Relaxed surfaces of SnCaS2 (R-3m)

Miller indices refer to the conventional cell with roughly a = 4.0 Å, c = 19.8 Å. A slab's termination, or an adsorbate's site, needn't be the most stable one. Unless it was free, the lattice is the bulk crystal's, which may come from another functional.

A (0001) slab (4 Ca, 8 S and 4 Sn atoms), relaxed in r2SCAN+rVV10:
16
Lattice="4.0551 0 0 0 7.0237 0 0 0 28.4703" pbc="T T F"
Sn 0 0.252 7.863
S 2.028 6.048 9.161
S 0 2.235 9.359
Ca 0 4.648 10.746
Ca 2.028 1.213 10.945
S 2.028 3.637 12.421
S 0 6.887 12.458
Sn 2.028 5.797 14.045
Sn 0 2.397 14.425
S 2.028 1.308 16.012
S 0 4.557 16.049
Ca 0 6.981 17.525
Ca 2.028 3.546 17.724
S 2.028 5.959 19.112
S 0 2.146 19.309
Sn 2.028 0.918 20.607

A (0001) slab (2 Ca, 4 S and 2 Sn atoms), relaxed in r2SCAN+rVV10 with the first 4 atoms held:
8
Lattice="4.0551 0 0 -2.0276 3.5119 0 0 0 26.7187" pbc="T T F"
S 2.028 1.171 10.732
Sn 0 0 12.484
S 0 2.341 14.235
Ca 2.028 1.171 15.846
S 0 0 7.596
Ca 0 2.341 8.924
S 0 0 17.564
Sn 0 2.341 19.287

A (10-17) slab (14 Ca, 28 S and 14 Sn atoms), relaxed in r2SCAN+rVV10:
56
Lattice="8.1103 0 0 -2.0276 10.6007 0 0 0 30.6156" pbc="T T F"
Sn 6.063 10.174 7.718
S 4.21 8.481 8.148
S -0.154 8.53 8.158
Ca 2.025 6.83 8.65
Ca 6.101 6.595 8.743
S 0.13 4.85 9.245
S 3.961 4.803 9.256
Sn 2.054 2.867 9.663
Sn 5.953 2.461 9.778
S -0.058 0.559 10.254
S 4.109 0.69 10.349
Ca 4.03 9.314 10.83
Ca 0.028 9.369 10.811
S 2.025 7.436 11.315
S 6.081 7.384 11.38
Sn 0.021 5.451 11.795
Sn 4.048 5.484 11.824
S 2.009 3.278 12.275
S 6.098 3.28 12.28
Ca 0.002 1.397 12.961
Ca 4.056 1.429 12.99
S 0.004 10.105 13.585
S 4.054 10.107 13.626
Sn 6.092 8.049 14.324
Sn 2.012 8.089 14.337
S -0.011 6.122 15.043
S 4.069 6.105 14.992
Ca 2.023 4.213 15.31
Ca 6.087 4.189 15.305
S 0.011 2.28 15.572
S 4.042 2.296 15.623
Sn 6.098 0.313 16.279
Sn 2.019 0.352 16.291
S 2.029 8.896 16.989
S 6.078 8.898 17.031
Ca 4.054 6.973 17.626
Ca -0.002 7.005 17.654
S 2.012 5.122 18.336
S 6.101 5.124 18.34
Sn 4.062 2.918 18.792
Sn -0.021 2.951 18.821
S 2.029 1.018 19.236
S 6.085 0.966 19.3
Ca 6.055 9.634 19.805
Ca 2.053 9.689 19.785
S 4.001 7.712 20.267
S 0.058 7.843 20.362
Sn 2.158 5.941 20.838
Sn 6.056 5.535 20.952
S -0.13 3.552 21.371
S 4.15 3.599 21.359
Ca 2.009 1.807 21.873
Ca 6.085 1.572 21.966
S -1.874 10.473 22.458
S 1.872 10.522 22.468
Sn 0.02 8.829 22.897

A (10-14) slab (5 Ca, 10 S and 5 Sn atoms), relaxed in r2SCAN+rVV10:
20
Lattice="4.0551 0 0 0 8.1947 0 0 0 26.6286" pbc="T T F"
S 0 0.029 7.543
Sn 2.028 2.016 7.534
S 0 4.323 7.648
Ca 2.028 6.246 7.629
S 2.028 2.034 10.17
Ca 0 0.073 10.344
Sn 0 4.243 10.265
S 2.028 6.267 10.373
S 0 0.131 13.116
Ca 2.028 2.091 13.314
Sn 2.028 6.188 13.314
S 0 4.05 13.512
Ca 0 4.109 16.285
S 2.028 6.109 16.256
Sn 0 8.133 16.364
S 2.028 2.148 16.458
Ca 2.028 6.13 18.999
S 0 8.053 18.98
Sn 2.028 2.165 19.095
S 0 4.152 19.085
